Relaxed structures from a DFT study of interstitial N at the Σ3 (112)[1-10] symmetric tilt grain boundary in L12 Al3Sc

They can include metastable forms and reference structures, such as a clean host or a free molecule. Learned potentials proposed many of the starting structures, and made any amorphous part.

A slab (Al180NSc60, net moment 0.4 μB), relaxed in r2SCAN with the first 40 atoms held:
241
Lattice="11.5587 7.0782 0 -11.5587 7.0782 0 0 0 37.88" pbc="T T F"
Sc -2.837 4.815 17.928
Sc 2.929 4.818 17.918
Sc -2.837 11.892 17.928
Sc 2.929 11.896 17.918
Al -5.735 4.847 17.97
Al 0.047 4.75 18.023
Al 5.824 4.847 17.97
Al 0.047 11.828 18.023
Al -9.948 7.14 18.99
Al -1.516 7.138 18.99
Al 1.611 7.14 18.99
Al 10.043 7.139 18.99
Al -7.164 7.185 18.992
Al -4.304 7.18 18.992
Al 4.395 7.185 18.992
Al 7.255 7.18 18.992
Sc 0.047 2.251 20.009
Sc 0.047 9.329 20.009
Al -7.126 4.617 20.231
Al -4.346 4.615 20.234
Al 4.433 4.617 20.231
Al 7.213 4.615 20.234
Al -1.445 4.704 20.295
Al 1.534 4.707 20.292
Al -1.445 11.782 20.295
Al 1.534 11.785 20.292
Sc -2.911 2.212 20.728
Sc 2.998 2.212 20.741
Al -5.736 9.197 20.747
Al 5.823 9.198 20.747
Sc -2.911 9.29 20.728
Sc 2.998 9.29 20.741
Al -7.139 6.947 21.748
Al 4.42 6.946 21.748
Al -10.132 7.026 21.709
Al -1.352 7.026 21.714
Al 1.427 7.026 21.709
Al 10.207 7.026 21.714
Al -4.331 6.947 21.751
Al 7.228 6.947 21.751
Al -2.572 7.127 6.473
Al 8.956 7.133 6.478
Al 0.055 0.667 6.649
Al 0.123 7.598 6.581
Al -5.483 7.125 6.694
Al 6.029 7.118 6.687
Al 1.781 2.547 7.106
Al 1.682 9.603 7.139
Al -1.684 2.535 7.194
Al -7.053 9.412 7.217
Al 4.41 9.388 7.232
Al -1.603 9.568 7.183
Al 7.264 9.449 7.283
Al -4.242 9.454 7.287
Sc -0.03 12.066 7.462
Sc 0.061 4.866 7.648
Sc 3.102 4.92 7.917
Al -5.766 4.734 7.964
Al 5.858 4.754 7.979
Sc 3.016 11.866 8.026
Sc -2.986 4.824 8.105
Sc -2.94 11.89 8.106
N 1.565 3.668 8.803
Al -9.994 7.173 8.774
Al 1.553 7.236 8.811
Al -7.18 7.214 8.894
Al -1.398 7.185 8.913
Al 10.118 7.183 8.924
Al -4.229 7.237 9.038
Al 4.43 7.236 8.961
Al 7.322 7.227 9.029
Sc 0.03 2.438 9.736
Al 2.942 2.494 9.665
Al 2.953 9.539 9.728
Sc 0.062 9.576 9.69
Al -2.861 2.463 9.782
Al -2.835 9.543 9.784
Sc -5.73 9.555 9.843
Sc 5.832 9.563 9.851
Al 1.464 4.88 10.407
Al -1.389 4.87 10.507
Al -1.353 11.941 10.505
Al 1.466 11.955 10.476
Al -4.299 4.849 10.607
Al 7.281 4.84 10.61
Al -7.198 4.852 10.569
Al 4.393 4.861 10.552
Al 0.058 0.115 11.418
Sc -8.636 7.237 11.407
Al -5.753 7.211 11.443
Al 0.047 7.216 11.361
Sc 2.93 7.197 11.422
Sc -2.836 7.199 11.474
Al 5.826 7.207 11.454
Sc 8.735 7.202 11.472
Al 1.487 9.572 12.236
Al -1.397 2.48 12.287
Al 1.485 2.485 12.263
Al -7.184 9.564 12.301
Al -4.282 9.555 12.31
Al -1.381 9.564 12.257
Al 4.373 9.556 12.3
Al 7.273 9.555 12.316
Sc 0.058 4.846 13.03
Al -2.829 4.83 13.09
Al 2.935 4.822 13.061
Sc 5.825 4.846 13.087
Sc -5.737 4.854 13.085
Al -2.825 11.904 13.09
Sc 0.05 11.923 13.064
Al 2.92 11.917 13.064
Al -10.072 7.215 13.93
Al -7.195 7.22 13.933
Al -1.386 7.213 13.939
Al 1.487 7.204 13.914
Al 4.364 7.214 13.933
Al 7.282 7.215 13.95
Al -4.28 7.22 13.952
Al 10.172 7.212 13.952
Al 0.043 2.481 14.8
Sc 2.937 2.485 14.832
Al -5.732 9.574 14.82
Sc -2.842 9.56 14.85
Al 0.045 9.557 14.797
Sc 2.931 9.556 14.832
Al 5.82 9.576 14.817
Sc -2.849 2.48 14.855
Al -7.186 4.872 15.545
Al 1.477 4.852 15.543
Al 4.375 4.872 15.549
Al 1.479 11.931 15.549
Al -1.382 4.85 15.551
Al -4.284 4.87 15.555
Al 7.278 4.867 15.558
Al -1.383 11.928 15.559
Sc -5.735 7.22 16.418
Sc 5.824 7.22 16.413
Sc 0.047 0.117 16.479
Al -8.611 7.218 16.454
Al -2.855 7.214 16.461
Sc 0.049 7.194 16.47
Al 2.949 7.216 16.454
Al 8.702 7.214 16.466
Al 1.544 9.473 17.448
Al -1.449 2.395 17.457
Al 1.544 2.396 17.451
Al -1.451 9.471 17.457
Al -7.155 9.507 17.559
Al -4.309 9.504 17.574
Al 4.402 9.506 17.559
Al 7.248 9.504 17.572
Al -2.857 4.576 22.625
Al 2.944 4.573 22.624
Al -2.857 11.654 22.625
Al 2.943 11.651 22.623
Sc -5.739 4.563 22.656
Sc 0.046 4.616 22.651
Sc 5.82 4.564 22.656
Sc 0.046 11.694 22.652
Al -1.382 2.222 23.288
Al 1.465 2.219 23.291
Al -4.29 9.28 23.35
Al -1.382 9.3 23.289
Al 1.465 9.298 23.291
Al -7.175 9.281 23.356
Al 4.383 9.28 23.356
Al 7.268 9.28 23.35
Sc -8.63 6.973 24.237
Al -5.73 6.965 24.233
Al 0.036 6.984 24.223
Sc 2.929 6.974 24.237
Al 5.828 6.965 24.233
Al 0.036 14.062 24.223
Sc -2.844 6.971 24.262
Sc 8.715 6.971 24.262
Al -7.178 4.61 25.111
Al -4.293 4.61 25.101
Al -1.399 4.611 25.089
Al 1.488 4.612 25.1
Al 4.381 4.61 25.11
Al 7.265 4.61 25.101
Al -1.399 11.689 25.089
Al 1.488 11.69 25.101
Al -2.841 2.234 25.895
Sc 0.035 2.249 25.861
Al 2.933 2.243 25.914
Sc -5.723 9.32 25.879
Al -2.841 9.313 25.895
Sc 0.035 9.327 25.861
Al 2.933 9.321 25.915
Sc 5.836 9.319 25.879
Al -10.111 6.967 26.728
Al -7.139 6.962 26.731
Al 1.448 6.968 26.729
Al 4.419 6.963 26.732
Al -4.29 6.959 26.797
Al -1.398 6.962 26.791
Al 7.269 6.959 26.797
Al 10.16 6.962 26.791
Sc -2.843 4.562 27.541
Sc -2.844 11.641 27.541
Al -5.717 4.585 27.65
Al 0.029 4.587 27.639
Sc 2.933 4.627 27.607
Al 5.842 4.586 27.65
Al 0.028 11.665 27.64
Sc 2.933 11.706 27.61
Al -1.379 2.226 28.45
Al 1.448 2.274 28.439
Al -7.138 9.353 28.442
Al 1.449 9.351 28.44
Al 4.42 9.351 28.442
Al -4.306 9.302 28.455
Al -1.38 9.304 28.45
Al 7.253 9.302 28.456
Al -8.625 7.117 28.987
Al 2.934 7.112 28.992
Al -2.844 6.847 29.33
Al 8.715 6.847 29.329
Sc -5.775 6.953 29.366
Sc 0.089 6.952 29.363
Sc 5.785 6.953 29.366
Sc 0.09 14.03 29.363
Al -7.054 4.487 30.185
Al -4.26 4.541 30.178
Al -1.425 4.542 30.179
Al 1.367 4.493 30.178
Al 4.5 4.491 30.185
Al 7.298 4.541 30.177
Al -1.427 11.62 30.18
Al 1.362 11.568 30.178
Sc -2.84 2.107 30.911
Sc 2.938 2.115 30.922
Al 0.014 2.339 30.922
Sc -2.841 9.185 30.911
Sc 2.938 9.194 30.923
Al -5.701 9.417 30.928
Al 0.012 9.416 30.923
Al 5.859 9.415 30.929
Al -8.631 6.217 31.396
Al 2.927 6.219 31.406

A slab (Al180NSc60, net moment 0.4 μB), relaxed in r2SCAN with the first 40 atoms held:
241
Lattice="11.5587 7.0782 0 -11.5587 7.0782 0 0 0 37.88" pbc="T T F"
Sc -2.837 4.815 17.928
Sc 2.929 4.818 17.918
Sc -2.837 11.892 17.928
Sc 2.929 11.896 17.918
Al -5.735 4.847 17.97
Al 0.047 4.75 18.023
Al 5.824 4.847 17.97
Al 0.047 11.828 18.023
Al -9.948 7.14 18.99
Al -1.516 7.138 18.99
Al 1.611 7.14 18.99
Al 10.043 7.139 18.99
Al -7.164 7.185 18.992
Al -4.304 7.18 18.992
Al 4.395 7.185 18.992
Al 7.255 7.18 18.992
Sc 0.047 2.251 20.009
Sc 0.047 9.329 20.009
Al -7.126 4.617 20.231
Al -4.346 4.615 20.234
Al 4.433 4.617 20.231
Al 7.213 4.615 20.234
Al -1.445 4.704 20.295
Al 1.534 4.707 20.292
Al -1.445 11.782 20.295
Al 1.534 11.785 20.292
Sc -2.911 2.212 20.728
Sc 2.998 2.212 20.741
Al -5.736 9.197 20.747
Al 5.823 9.198 20.747
Sc -2.911 9.29 20.728
Sc 2.998 9.29 20.741
Al -7.139 6.947 21.748
Al 4.42 6.946 21.748
Al -10.132 7.026 21.709
Al -1.352 7.026 21.714
Al 1.427 7.026 21.709
Al 10.207 7.026 21.714
Al -4.331 6.947 21.751
Al 7.228 6.947 21.751
Al -2.512 7.127 6.437
Al 8.969 7.099 6.525
Al 0.153 7.606 6.577
Al 0.051 0.692 6.652
Al -5.428 7.094 6.68
Al 5.981 7.117 6.689
Al -1.725 2.584 7.05
Al 1.65 9.628 7.127
Al 1.736 2.57 7.167
Al -7.118 9.403 7.217
Al 4.368 9.407 7.232
Al 7.203 9.426 7.211
Al -1.599 9.571 7.169
Al -4.254 9.436 7.271
Sc -0.056 12.082 7.441
Sc -0.133 4.878 7.62
Al 5.816 4.747 7.955
Al -5.852 4.758 7.959
Sc 3.022 4.841 8.011
Sc -3.104 4.867 8.034
Sc 2.962 11.878 8.04
Sc -2.961 11.856 8.127
N -1.497 3.618 8.84
Al -10.006 7.189 8.791
Al 1.512 7.19 8.839
Al 10.16 7.14 8.944
Al -7.171 7.204 8.912
Al -1.416 7.224 8.902
Al 4.378 7.222 8.945
Al 7.335 7.227 8.993
Al -4.268 7.256 9.056
Sc 0.089 2.446 9.736
Al -2.845 2.486 9.731
Al 2.976 2.461 9.712
Al 2.942 9.531 9.719
Sc 0.055 9.584 9.695
Al -2.841 9.534 9.788
Sc -5.721 9.568 9.838
Sc 5.845 9.566 9.824
Al -1.358 4.867 10.44
Al 1.482 4.873 10.474
Al -1.358 11.94 10.512
Al 1.45 11.954 10.487
Al -7.212 4.845 10.572
Al -4.326 4.855 10.605
Al 4.377 4.855 10.56
Al 7.272 4.851 10.611
Al 0.064 0.118 11.42
Sc -8.634 7.213 11.428
Al -5.745 7.207 11.448
Al 0.073 7.219 11.37
Sc 2.934 7.207 11.434
Al 5.833 7.219 11.443
Sc -2.83 7.18 11.461
Sc 8.733 7.22 11.46
Al 1.487 9.572 12.243
Al -1.377 2.479 12.284
Al 1.502 2.486 12.266
Al -7.176 9.552 12.298
Al -4.281 9.552 12.312
Al -1.379 9.557 12.262
Al 4.377 9.555 12.294
Al 7.273 9.568 12.313
Sc 0.046 4.844 13.033
Sc -5.743 4.847 13.089
Al -2.841 4.814 13.08
Al 2.925 4.839 13.069
Sc 5.825 4.853 13.081
Al -2.827 11.907 13.087
Sc 0.05 11.924 13.069
Al 2.918 11.915 13.07
Al -10.069 7.216 13.939
Al -7.191 7.219 13.937
Al -4.277 7.213 13.944
Al -1.387 7.202 13.928
Al 1.489 7.214 13.929
Al 4.367 7.221 13.939
Al 7.281 7.221 13.946
Al 10.171 7.214 13.946
Sc -2.844 2.479 14.845
Al 0.051 2.481 14.804
Sc 2.944 2.486 14.84
Al -5.73 9.574 14.814
Sc -2.838 9.552 14.846
Al 0.05 9.555 14.801
Sc 2.936 9.565 14.841
Al 5.821 9.573 14.817
Al 1.476 4.851 15.546
Al 4.377 4.873 15.547
Al -1.383 4.848 15.552
Al -7.184 4.871 15.551
Al -4.283 4.868 15.556
Al 7.277 4.868 15.553
Al -1.384 11.926 15.559
Al 1.476 11.93 15.554
Sc -5.733 7.221 16.414
Sc 5.824 7.22 16.416
Sc 0.047 0.117 16.478
Al -8.61 7.22 16.458
Al -2.857 7.212 16.463
Sc 0.045 7.193 16.471
Al 2.947 7.218 16.454
Al 8.701 7.216 16.466
Al -1.448 2.396 17.456
Al 1.543 2.397 17.452
Al -1.449 9.472 17.454
Al 1.543 9.473 17.453
Al -7.154 9.507 17.563
Al -4.308 9.504 17.572
Al 4.403 9.507 17.56
Al 7.249 9.504 17.574
Al -2.857 4.576 22.625
Al 2.944 4.574 22.623
Al -2.857 11.655 22.625
Al 2.944 11.652 22.624
Sc -5.739 4.564 22.656
Sc 0.046 4.616 22.651
Sc 5.819 4.564 22.656
Sc 0.046 11.694 22.651
Al -1.382 2.222 23.289
Al 1.465 2.22 23.291
Al -1.382 9.3 23.288
Al 1.465 9.298 23.291
Al 7.269 9.28 23.35
Al -7.175 9.281 23.356
Al -4.29 9.28 23.35
Al 4.384 9.28 23.355
Sc -8.63 6.974 24.237
Al -5.73 6.966 24.234
Al 0.036 6.984 24.223
Sc 2.929 6.974 24.237
Al 5.829 6.965 24.233
Al 0.036 14.063 24.223
Sc -2.844 6.971 24.262
Sc 8.715 6.971 24.262
Al -7.177 4.61 25.11
Al -4.293 4.61 25.101
Al -1.399 4.611 25.089
Al 1.488 4.612 25.1
Al 4.381 4.61 25.11
Al 7.265 4.611 25.101
Al -1.399 11.69 25.089
Al 1.488 11.691 25.1
Al -2.841 2.235 25.895
Sc 0.035 2.25 25.861
Al 2.933 2.243 25.914
Sc -5.723 9.32 25.879
Al -2.841 9.313 25.895
Sc 0.035 9.328 25.861
Al 2.933 9.322 25.914
Sc 5.836 9.32 25.879
Al -10.111 6.968 26.728
Al -7.14 6.963 26.731
Al 1.448 6.968 26.728
Al 4.419 6.963 26.731
Al -4.29 6.959 26.797
Al -1.398 6.962 26.791
Al 7.269 6.959 26.797
Al 10.16 6.962 26.791
Sc -2.843 4.563 27.541
Sc -2.843 11.641 27.541
Al -5.717 4.586 27.65
Al 0.029 4.588 27.639
Sc 2.933 4.628 27.608
Al 5.842 4.586 27.649
Al 0.029 11.666 27.64
Sc 2.933 11.706 27.608
Al -1.379 2.227 28.45
Al 1.449 2.274 28.44
Al -1.379 9.305 28.45
Al -7.139 9.352 28.442
Al 1.449 9.352 28.44
Al 4.42 9.352 28.442
Al -4.306 9.303 28.455
Al 7.253 9.303 28.455
Al -8.625 7.113 28.991
Al 2.934 7.113 28.991
Al -2.844 6.848 29.329
Al 8.715 6.848 29.329
Sc -5.774 6.954 29.366
Sc 0.089 6.953 29.363
Sc 5.785 6.954 29.366
Sc 0.089 14.031 29.363
Al -7.057 4.491 30.185
Al -4.261 4.541 30.177
Al -1.426 4.542 30.179
Al 1.366 4.493 30.178
Al 4.501 4.491 30.185
Al 7.298 4.542 30.177
Al -1.426 11.621 30.179
Al 1.366 11.571 30.178
Sc -2.84 2.107 30.911
Sc 2.938 2.116 30.923
Al 0.013 2.34 30.922
Sc -2.84 9.186 30.911
Sc 2.938 9.194 30.923
Al -5.701 9.417 30.928
Al 0.013 9.418 30.922
Al 5.858 9.417 30.928
Al -8.631 6.219 31.404
Al 2.927 6.22 31.404
